Relaxed point defects in MgAu2F8 (P21/c)

Each is one defect in a periodic cell, named by the atoms that it adds and removes. Nearby atoms may have rearranged, and its site needn't be the most stable one. Unless it was free, the lattice is the bulk crystal's, which may come from another functional.

F in place of one Mg atom (Au16F65Mg7, charge -1), loosely relaxed in r2SCAN:
88
Lattice="0 -11.0859 0 -1.9104 -5.543 -10.0783 10.9882 -5.543 0.0047" pbc="T T T"
F 7.008 -20.633 -10.049
Mg 3.581 -11.031 -10.037
F 5.35 -17.607 -9.889
F -0.216 -12.169 -9.893
F 5.41 -11.883 -9.889
F 8.156 -12.549 -9.712
F 8.017 -18.183 -9.599
F 2.563 -12.683 -9.608
F 2.761 -18.352 -9.516
Au 0.953 -12.823 -8.476
Au 6.616 -12.507 -8.486
Au 1.089 -7.374 -8.474
Au 6.453 -18.25 -8.415
F 8.855 -16.128 -8.161
F 3.313 -16.041 -8.231
F 3.259 -10.543 -8.103
F 5.937 -15.413 -7.982
F 0.16 -15.772 -7.831
F 0.53 -10.184 -7.763
F 5.814 -9.897 -7.83
F 8.381 -10.621 -7.664
F -0.548 -7.484 -7.479
F -0.599 -12.955 -7.372
F 5.09 -12.657 -7.348
F 4.914 -7.198 -7.27
F 2.086 -13.491 -7.04
F 7.668 -13.279 -7.038
F 7.514 -18.876 -6.907
Au 4.454 -15.441 -6.776
F 2.052 -7.755 -6.791
Au -1.031 -10.012 -6.67
Au 4.353 -9.912 -6.614
Au -1.215 -4.509 -6.506
F 2.954 -15.501 -5.507
F 8.366 -15.419 -5.53
F 5.627 -14.838 -5.353
F 2.835 -9.96 -5.362
F 0.19 -3.922 -5.256
F 0.08 -9.413 -5.189
F 5.536 -9.295 -5.185
Mg 1.816 -13.93 -5.097
Mg 7.322 -13.808 -5.123
F 8.357 -9.854 -5.138
Mg 7.262 -8.24 -4.976
F 3.541 -12.875 -4.887
F 8.998 -12.758 -4.885
F 0.721 -12.315 -4.937
Mg 1.757 -8.362 -4.949
F 8.886 -18.247 -4.818
F 6.242 -12.209 -4.713
F 3.451 -7.33 -4.72
F 6.124 -6.669 -4.566
F 0.712 -6.751 -4.545
Au 10.294 -17.665 -3.568
Au 4.725 -12.259 -3.46
Au 10.11 -12.161 -3.403
F 7.025 -14.415 -3.281
Au 4.624 -6.727 -3.298
F 1.562 -3.297 -3.167
F 1.406 -8.894 -3.036
F 6.993 -8.679 -3.034
F 4.163 -14.973 -2.802
F 3.987 -9.511 -2.728
F 9.678 -9.219 -2.703
F 9.623 -14.693 -2.598
F 0.699 -11.557 -2.409
F 8.55 -11.99 -2.309
F 3.266 -12.275 -2.241
F 8.92 -6.406 -2.24
F 3.141 -6.752 -2.092
F 5.821 -11.628 -1.971
F 0.223 -6.045 -1.911
F 5.767 -6.127 -1.843
Au 2.624 -3.921 -1.658
Au 7.99 -14.797 -1.598
Au 2.46 -9.665 -1.59
Au 8.127 -9.348 -1.598
F 6.319 -3.817 -0.554
F 6.517 -9.486 -0.465
F 1.059 -3.987 -0.475
F 0.921 -9.638 -0.367
F 3.669 -10.29 -0.188
F 9.296 -10 -0.181
F 3.728 -4.563 -0.185
Mg 5.497 -11.138 -0.037
F 10.982 -5.558 0.002
Mg 0 -5.543 0
F 2.071 -1.541 -0.025

F in place of one Mg atom (Au16F65Mg7, charge -2, atomic moments summing to 0.9 μB), loosely relaxed in r2SCAN:
88
Lattice="0 -11.0859 0 -1.9104 -5.543 -10.0783 10.9882 -5.543 0.0047" pbc="T T T"
F 7.003 -20.626 -10.041
Mg 3.562 -11.051 -10.033
F 5.351 -17.633 -9.896
F -0.203 -12.096 -9.891
F 5.287 -12.008 -9.859
F 7.896 -12.889 -9.708
F 8.031 -18.2 -9.607
F 2.521 -12.694 -9.632
F 2.757 -18.329 -9.55
Au 0.922 -12.84 -8.488
Au 6.465 -12.697 -8.455
Au 1.097 -7.368 -8.487
Au 6.463 -18.289 -8.432
F 3.314 -16.077 -8.207
F 8.855 -16.159 -8.137
F 3.234 -10.537 -8.112
F 5.933 -15.54 -7.929
F 5.811 -9.935 -7.856
F 0.196 -15.808 -7.76
F 0.518 -10.172 -7.756
F 8.41 -10.748 -7.588
F -0.519 -7.512 -7.463
F -0.624 -12.961 -7.374
F 4.923 -7.24 -7.288
F 4.968 -12.638 -7.218
F 2.046 -13.531 -7.053
F 7.56 -13.44 -7.014
F 7.521 -18.922 -6.924
F 2.083 -7.748 -6.813
Au 4.439 -15.487 -6.737
Au -1.036 -10.013 -6.651
Au 4.359 -9.933 -6.632
Au -1.204 -4.552 -6.464
F 2.927 -15.483 -5.482
F 8.379 -15.451 -5.48
F 2.835 -9.943 -5.383
F 5.607 -14.9 -5.303
F 0.087 -9.384 -5.185
F 5.565 -9.318 -5.218
F 0.179 -3.889 -5.214
Mg 1.805 -13.899 -5.091
Mg 7.304 -13.84 -5.1
F 8.356 -9.893 -5.102
F 0.721 -12.279 -4.973
Mg 1.775 -8.332 -4.972
Mg 7.273 -8.273 -4.983
F 8.898 -18.283 -4.858
F 3.514 -12.854 -4.855
F 8.991 -12.787 -4.889
F 3.472 -7.272 -4.77
F 6.243 -12.229 -4.691
F 0.699 -6.72 -4.594
F 6.151 -6.689 -4.591
Au 10.282 -17.62 -3.61
Au 4.72 -12.238 -3.441
Au 10.113 -12.158 -3.423
F 6.995 -14.423 -3.26
Au 4.639 -6.685 -3.336
F 1.517 -8.731 -3.058
F 1.557 -3.248 -3.15
F 7.032 -8.641 -3.021
F 4.109 -9.532 -2.855
F 4.156 -14.931 -2.785
F 9.702 -9.212 -2.701
F 9.596 -14.66 -2.611
F 0.67 -11.423 -2.488
F 8.56 -11.999 -2.318
F 8.883 -6.365 -2.313
F 3.269 -12.236 -2.217
F 3.146 -6.631 -2.145
F 5.845 -11.632 -1.963
F 5.765 -6.094 -1.867
F 0.222 -6.012 -1.937
Au 7.981 -14.803 -1.586
Au 2.612 -9.475 -1.618
Au 8.156 -9.333 -1.586
Au 2.615 -3.882 -1.642
F 1.047 -3.971 -0.467
F 6.322 -3.843 -0.522
F 6.557 -9.478 -0.442
F 1.179 -9.288 -0.366
F 3.79 -10.163 -0.214
F 9.282 -10.076 -0.183
F 3.727 -4.538 -0.178
Mg 5.516 -11.12 -0.041
F 10.983 -5.551 0.002
Mg 0 -5.543 0
F 2.076 -1.545 -0.032

Au in place of one F atom (Au17F63Mg8, charge -2, atomic moments summing to 1.9 μB), loosely relaxed in r2SCAN:
88
Lattice="0 -11.0859 0 -1.9104 -5.543 -10.0783 10.9882 -5.543 0.0047" pbc="T T T"
Mg -1.906 -11.1 -10.06
Mg 3.587 -11.13 -10.031
F -0.152 -6.691 -9.989
F 5.256 -17.632 -9.936
F -0.234 -12.177 -9.864
F 5.288 -12.153 -9.941
F 8.091 -12.85 -9.763
F 2.557 -18.225 -9.618
F 7.985 -18.229 -9.632
F 2.509 -12.763 -9.64
Au 6.508 -12.766 -8.483
Au 6.384 -18.224 -8.436
Au 0.948 -12.79 -8.426
Au 0.956 -7.208 -8.448
F 3.308 -16.056 -8.185
F 8.786 -16.125 -8.155
Au 8.149 -10.122 -8.226
F 3.208 -10.628 -8.142
F 5.941 -15.505 -7.918
F 5.827 -9.951 -7.935
F 0.326 -15.625 -7.762
F 0.435 -10.05 -7.833
F -0.624 -7.314 -7.354
F -0.579 -12.803 -7.27
F 4.975 -12.73 -7.271
F 4.825 -7.178 -7.288
F 2.083 -13.408 -6.961
F 7.636 -13.373 -6.951
F 7.457 -18.806 -6.878
F 2.032 -7.77 -6.907
Au 4.448 -15.462 -6.712
Au -1.091 -9.966 -6.67
Au 4.332 -9.946 -6.653
Au -1.123 -4.423 -6.462
F 8.341 -15.447 -5.455
F 2.952 -15.463 -5.441
F 2.796 -9.928 -5.362
F 5.614 -14.867 -5.275
F 8.339 -9.845 -5.175
F 0.069 -9.347 -5.226
F 5.559 -9.281 -5.22
Mg 7.296 -13.808 -5.052
Mg 1.831 -13.886 -5.014
Mg 1.762 -8.313 -5.012
Mg 7.227 -8.263 -4.969
F 0.301 -3.913 -4.978
F 8.909 -18.271 -4.92
F 3.514 -12.81 -4.847
F 8.986 -12.774 -4.847
F 0.727 -12.247 -4.815
F 3.434 -7.238 -4.824
F 6.22 -12.182 -4.688
F 0.706 -6.725 -4.582
F 6.16 -6.649 -4.581
Au 10.194 -17.735 -3.556
Au 4.699 -12.157 -3.428
Au 10.13 -12.177 -3.386
Au 4.599 -6.634 -3.376
F 6.935 -14.26 -3.182
F 1.486 -8.824 -3.097
F 7.004 -8.68 -3.021
F 1.617 -3.098 -3.028
F 9.634 -14.914 -2.856
F 4.154 -9.291 -2.771
F 4.208 -14.859 -2.722
F 9.664 -9.283 -2.717
F 8.75 -6.572 -2.279
F 3.216 -12.095 -2.204
F 8.599 -12.07 -2.236
F 0.455 -11.652 -2.152
F 3.075 -6.595 -2.203
F 5.804 -11.494 -1.951
F 5.729 -6.074 -1.888
F 0.256 -6.042 -1.893
Au 8.063 -14.993 -1.675
Au 2.614 -9.444 -1.631
Au 8.125 -9.376 -1.588
Au 2.666 -3.859 -1.576
F 1.04 -9.621 -0.45
F 6.553 -9.446 -0.405
F 1.077 -3.953 -0.395
F 6.492 -3.97 -0.408
Mg 0.072 -0.257 -0.298
F 9.326 -15.789 -0.248
F 3.774 -10.059 -0.185
F 9.279 -10.073 -0.182
F 3.769 -4.601 -0.146
Mg 5.481 -11.065 -0.016
